Relaxed surfaces of Y2Hf2N3 (C2/m)

Miller indices refer to the conventional cell with roughly a = 11.5 Å, b = 3.4 Å, c = 5.7 Å, beta = 106.0°. A slab's termination, or an adsorbate's site, needn't be the most stable one. Unless it was free, the lattice is the bulk crystal's, which may come from another functional.

A (31-1) slab (10 Hf, 15 N and 10 Y atoms), relaxed in r2SCAN+rVV10:
35
Lattice="6.6097 0 0 2.6932 6.5397 0 0 0 25.3843" pbc="T T F"
N 0.015 0.008 7.838
Y 4.68 1.562 7.837
Hf 1.258 1.791 7.794
N 6.375 3.272 7.843
N 2.838 3.296 7.854
Y 4.59 4.974 7.861
Hf 7.989 4.836 8.068
Hf 6.238 3.27 10.12
N 4.877 1.573 10.212
N 7.841 4.84 10.214
Y 0.226 0.054 10.294
Y 2.982 3.091 10.28
N 4.647 4.849 10.256
Hf 6.259 6.378 10.398
Hf 4.54 4.856 12.496
N 6.124 6.408 12.649
Y 5.111 1.588 12.712
N 3.193 3.134 12.692
Y 7.885 4.679 12.673
N 2.955 6.399 12.735
Hf 1.846 1.411 12.888
Hf 2.82 6.429 14.987
N 1.739 1.418 15.129
Y 3.404 3.176 15.105
Y 6.16 6.213 15.09
N 5.155 1.428 15.17
N 8.119 4.694 15.172
Hf 6.758 2.997 15.265
Hf 5.007 1.431 17.317
Y 1.796 1.294 17.523
N 3.548 2.972 17.53
N 6.621 2.996 17.541
Y 8.316 4.706 17.547
N 6.371 6.259 17.547
Hf 5.128 4.476 17.59

A (001) slab (6 Hf, 9 N and 6 Y atoms), relaxed in r2SCAN+rVV10:
21
Lattice="3.3603 0 0 1.6801 5.7185 0 0 0 30.0589" pbc="T T F"
Hf 3.36 2.579 7.753
N 1.68 3.845 8.129
Y 3.36 5.593 8.717
N 3.36 1.529 9.508
Y 1.68 3.111 10.457
N 3.36 4.832 10.969
Hf 3.36 0.462 11.466
Hf 3.36 4.185 13.127
N 1.68 5.557 13.599
Y 1.68 1.536 14.196
N 3.36 3.13 15.029
Y 1.68 4.724 15.863
N 1.68 0.703 16.46
Hf 3.36 2.075 16.932
Hf 1.68 0.08 18.593
N 3.36 1.428 19.089
Y 1.68 3.149 19.602
N 3.36 4.731 20.551
Y 3.36 0.667 21.342
N 1.68 2.415 21.93
Hf 3.36 3.681 22.305

A (201) slab (8 Hf, 12 N and 8 Y atoms), relaxed in r2SCAN+rVV10:
28
Lattice="3.3603 0 0 1.6801 9.1103 0 0 0 28.1522" pbc="T T F"
Hf 3.36 0.199 7.76
N 3.36 8.026 8.038
Y 1.68 6.277 8.706
N 3.36 4.602 9.011
Y 1.68 2.884 9.133
N 3.36 1.054 9.672
Hf 3.36 8.768 10.221
Hf 3.36 4.842 11.111
N 1.68 3.45 11.498
Y 3.36 1.744 12.036
N 3.36 9.08 12.353
Y 1.68 7.291 12.644
N 3.36 5.571 13.225
Hf 1.68 4.183 13.648
Hf 1.68 0.289 14.504
N 1.68 8.011 14.927
Y 3.36 6.291 15.508
N 1.68 4.502 15.799
Y 3.361 2.728 16.116
N 1.68 1.022 16.654
Hf 1.68 8.74 17.041
Hf 1.68 4.814 17.931
N 3.36 3.418 18.48
Y 1.68 1.588 19.019
N 1.681 8.98 19.141
Y 3.361 7.305 19.446
N 1.68 5.556 20.115
Hf 3.36 4.272 20.392

A (101) slab (10 Hf, 15 N and 10 Y atoms), relaxed in r2SCAN+rVV10:
35
Lattice="3.3603 0 0 0 14.1067 0 0 0 24.473" pbc="T T F"
N 1.68 1.948 7.726
N 1.68 8.7 7.738
Hf 0 3.256 7.849
Y 0 10.696 7.762
N 1.68 12.359 7.849
Hf 0 7.403 7.928
Y 0 0.033 7.974
N 0 3.52 9.927
Y 1.68 5.307 9.894
N 0 7.134 9.958
Hf 1.68 12.23 10.019
Hf 1.68 1.998 10.061
N 0 10.729 10.062
Y 1.68 8.956 10.241
Y 0 0.078 12.142
N 1.68 1.86 12.237
N 1.68 5.433 12.24
Hf 0 6.885 12.183
N 1.68 12.394 12.233
Y 0 3.642 12.331
Hf 0 10.942 12.29
Y 1.68 8.871 14.232
Hf 1.68 1.723 14.412
N 0 7.098 14.411
N 0 0.201 14.546
Hf 1.68 5.597 14.454
N 0 10.693 14.515
Y 1.68 12.52 14.579
Y 0 3.687 16.499
Hf 0 10.424 16.545
Hf 0 0.464 16.624
N 1.68 5.468 16.624
N 1.68 1.773 16.747
Y 0 7.131 16.711
N 1.68 9.128 16.735

A (20-3) slab (12 Hf, 18 N and 12 Y atoms), relaxed in r2SCAN+rVV10:
42
Lattice="3.3603 0 0 1.6801 16.5228 0 0 0 27.6665" pbc="T T F"
Hf 1.68 6.954 7.699
Y 3.36 4.213 7.937
N 3.36 8.064 8.454
N 1.68 5.42 9.1
Y 1.68 9.506 9.613
Hf 3.36 12.394 9.65
N 3.36 2.883 9.832
Y 3.36 6.666 10.434
N 1.68 13.447 10.423
Hf 1.68 3.836 10.633
N 3.36 10.815 10.939
Hf 3.36 1.356 11.348
N 1.68 8.053 11.516
Y 3.36 14.944 11.567
N 1.68 2.418 12.324
Hf 3.36 9.136 12.413
Y 1.68 11.975 12.374
N 1.68 16.174 12.847
Hf 1.68 6.683 13.328
N 3.36 13.429 13.425
Y 3.36 3.852 13.578
Y 1.68 0.872 14.089
N 3.36 7.818 14.242
Hf 1.68 14.564 14.339
N 1.68 5.073 14.82
N 3.36 2.307 15.343
Y 1.68 9.272 15.292
Hf 3.36 12.111 15.254
Y 3.36 6.303 16.1
N 1.68 13.194 16.151
Hf 1.68 3.368 16.318
N 3.36 10.432 16.727
Hf 3.36 0.889 17.033
N 1.68 7.8 17.243
Y 3.36 14.581 17.232
N 1.68 1.842 17.834
Hf 3.36 8.853 18.017
Y 1.68 11.741 18.054
N 1.68 15.827 18.567
N 3.36 13.183 19.213
Y 1.68 0.511 19.729
Hf 1.68 14.294 19.968

A (20-1) slab (6 Hf, 9 N and 6 Y atoms), relaxed in r2SCAN+rVV10:
21
Lattice="3.3603 0 0 1.6801 6.8701 0 0 0 27.9475" pbc="T T F"
Y 3.36 6.596 7.834
N 3.36 4.412 8.646
Hf 3.36 2.285 9.054
N 3.36 0.043 9.433
Hf 1.68 4.766 9.842
N 1.68 2.656 10.474
Y 1.68 0.413 11.178
Y 3.36 3.132 12.269
N 3.36 0.858 12.943
Hf 1.68 5.622 13.629
N 1.68 3.457 13.974
Hf 1.68 1.293 14.319
N 3.36 6.056 15.005
Y 3.36 3.783 15.678
Y 1.68 6.501 16.77
N 1.68 4.258 17.473
Hf 1.68 2.148 18.106
N 1.68 0.001 18.514
Hf 3.36 4.63 18.894
N 3.36 2.502 19.301
Y 3.36 0.318 20.113

A (51-2) slab (12 Hf, 18 N and 12 Y atoms), relaxed in r2SCAN+rVV10:
42
Lattice="7.0725 0 0 -1.7187 8.6377 0 0 0 25.2656" pbc="T T F"
Y 5.226 7.868 7.727
N 0.305 7.075 8.12
N 4.548 5.793 8.367
Hf 2.359 6.443 8.411
Hf -0.432 5.19 8.541
N 1.621 4.504 8.806
Y 3.803 3.595 9
Y 0.726 2.279 9.434
N 2.903 1.41 9.759
N 7.071 0.001 9.936
Hf 4.941 0.601 10.019
Hf 0.359 8.065 10.052
N 2.401 7.226 10.399
Y 4.631 6.361 10.773
Y 1.495 5.023 11.183
N 3.731 4.175 11.359
N 0.805 2.752 11.723
Hf 5.768 3.396 11.726
Hf 2.917 2.178 11.808
N 4.943 1.347 12.115
Y 0.08 0.518 12.432
Y 2.315 7.802 12.834
N 4.524 6.973 13.151
Hf 3.699 4.924 13.54
N 1.59 5.568 13.543
Hf -0.522 6.142 13.458
N 5.737 4.145 13.906
Y 0.9 3.297 14.083
Y 4.837 1.959 14.492
N -0.006 1.094 14.867
Hf 2.036 0.255 15.214
Hf 4.527 7.719 15.246
N 2.397 8.319 15.329
N -0.508 6.91 15.507
Y 1.669 6.041 15.832
Y 5.664 4.725 16.265
N 0.774 3.816 16.459
Hf 2.826 3.13 16.724
Hf 0.035 1.877 16.855
N 4.919 2.527 16.898
N 2.09 1.245 17.146
Y 4.241 0.452 17.539

A (40-3) slab (12 Hf, 18 N and 12 Y atoms), relaxed in r2SCAN+rVV10:
42
Lattice="3.3603 0 0 1.6801 17.7903 0 0 0 27.3617" pbc="T T F"
Y 1.68 10.44 7.801
Hf 3.36 13.112 8.474
N 1.68 8.551 9.148
N 3.36 11.208 9.295
N 1.68 13.904 9.548
Y 3.36 3.798 9.609
Hf 1.68 6.614 10.086
Hf 3.36 9.198 10.218
N 3.36 1.937 10.982
N 1.68 4.535 11.042
Y 1.68 11.94 10.966
Y 3.36 14.925 11.123
N 3.36 7.358 11.38
Hf 1.68 17.77 11.883
Hf 1.68 2.588 12.06
N 3.36 12.906 12.443
Y 3.36 5.376 12.575
N 1.68 15.673 12.753
Y 1.68 8.275 13.029
N 1.68 0.639 13.139
Hf 1.68 13.662 13.64
Hf 3.36 11.012 13.721
N 1.68 6.245 14.222
Y 3.36 16.399 14.333
N 3.36 9.001 14.609
Y 3.36 1.507 14.787
N 1.68 11.768 14.919
Hf 1.68 4.296 15.301
Hf 3.36 6.904 15.478
N 1.68 17.316 15.982
Y 1.68 9.749 16.239
N 1.68 2.348 16.32
N 3.36 4.947 16.379
Y 3.36 12.734 16.395
Hf 1.68 15.476 17.143
Hf 1.68 0.27 17.276
Y 3.36 3.086 17.753
N 3.36 10.77 17.813
N 1.68 13.466 18.067
N 3.36 16.123 18.214
Hf 1.68 11.562 18.887
Y 3.36 14.234 19.561

A (10-1) slab (8 Hf, 12 N and 8 Y atoms), relaxed in r2SCAN+rVV10:
28
Lattice="3.3603 0 0 0 11.2872 0 0 0 26.613" pbc="T T F"
Y 0 4.054 7.822
Hf 1.68 6.804 8.053
N 0 7.756 8.976
N 1.68 5.053 9.171
N 0 2.427 9.459
Hf 1.68 3.225 10.415
Y 1.68 9.023 10.379
Hf 0 0.654 10.682
Y 0 6.048 10.697
N 1.68 1.54 11.832
N 0 10.016 11.864
N 1.68 7.233 11.997
Hf 0 8.169 13.064
Y 0 2.721 13.314
Y 1.68 10.999 13.3
Hf 1.68 5.551 13.549
N 0 6.487 14.616
N 1.68 3.704 14.749
N 0 0.892 14.781
Hf 1.68 1.779 15.931
Y 1.68 7.672 15.916
Y 0 4.697 16.235
Hf 0 10.495 16.198
N 1.68 0.006 17.154
N 0 8.667 17.442
N 1.68 5.963 17.637
Hf 0 6.915 18.56
Y 1.68 9.666 18.791

A (110) slab (8 Hf, 12 N and 8 Y atoms), relaxed in r2SCAN+rVV10:
28
Lattice="5.6918 0 0 -1.5724 5.749 0 0 0 27.3948" pbc="T T F"
Y 4.648 0.792 7.679
N 0.784 1.963 8.27
Hf 2.484 3.247 8.507
N 4.014 4.848 8.872
Hf 1.543 0.423 9.373
N 3.425 1.682 9.594
Y -0.352 3.066 10.059
Y 2.856 5.51 10.873
N 0.715 1.122 11.29
Hf 2.572 2.328 11.635
N 4.116 3.782 12.093
Hf -0.034 5.262 12.535
N 3.403 0.689 12.905
Y -0.34 2.054 13.297
Y 2.887 4.534 14.098
N 0.717 0.15 14.49
Hf 2.581 1.326 14.86
N 4.123 2.806 15.302
Hf -0.025 4.26 15.76
N 1.832 5.466 16.104
Y 5.383 1.078 16.522
Y 2.899 3.522 17.336
N -0.878 4.906 17.801
Hf 2.576 0.416 18.022
N 4.225 1.739 18.523
Hf 0.063 3.341 18.888
N 1.763 4.625 19.125
Y 5.163 0.047 19.716

A (310) slab (10 Hf, 15 N and 10 Y atoms), relaxed in r2SCAN+rVV10:
35
Lattice="5.6918 0 0 -1.5724 7.4588 0 0 0 27.2938" pbc="T T F"
Hf 1.255 6.822 7.752
N 2.045 5.042 8.201
Y 2.938 2.86 8.373
N 4.072 0.642 8.694
Y 3.918 6.032 9.145
N 4.813 3.707 9.393
Hf -0.062 1.784 9.716
Hf 1.001 4.71 10.081
N 1.841 2.695 10.486
Y 2.861 0.461 10.796
N 2.573 5.835 11.16
Y 3.775 3.74 11.564
N 4.835 1.526 11.758
Hf 4.091 6.982 12.211
Hf 1.019 2.423 12.584
N 1.837 0.435 13.033
Y 1.303 5.654 13.279
N 2.547 3.564 13.647
Y 3.791 1.474 14.014
N 3.257 6.693 14.261
Hf 4.075 4.705 14.709
Hf 1.003 0.145 15.083
N 0.259 5.602 15.536
Y 1.319 3.388 15.73
N 2.521 1.292 16.134
Y 2.233 6.667 16.497
N 3.253 4.433 16.808
Hf 4.093 2.418 17.213
Hf -0.536 5.343 17.577
N 0.281 3.42 17.901
Y 1.176 1.096 18.149
N 1.022 6.486 18.6
Y 2.156 4.268 18.921
N 3.049 2.085 19.092
Hf 3.839 0.305 19.542
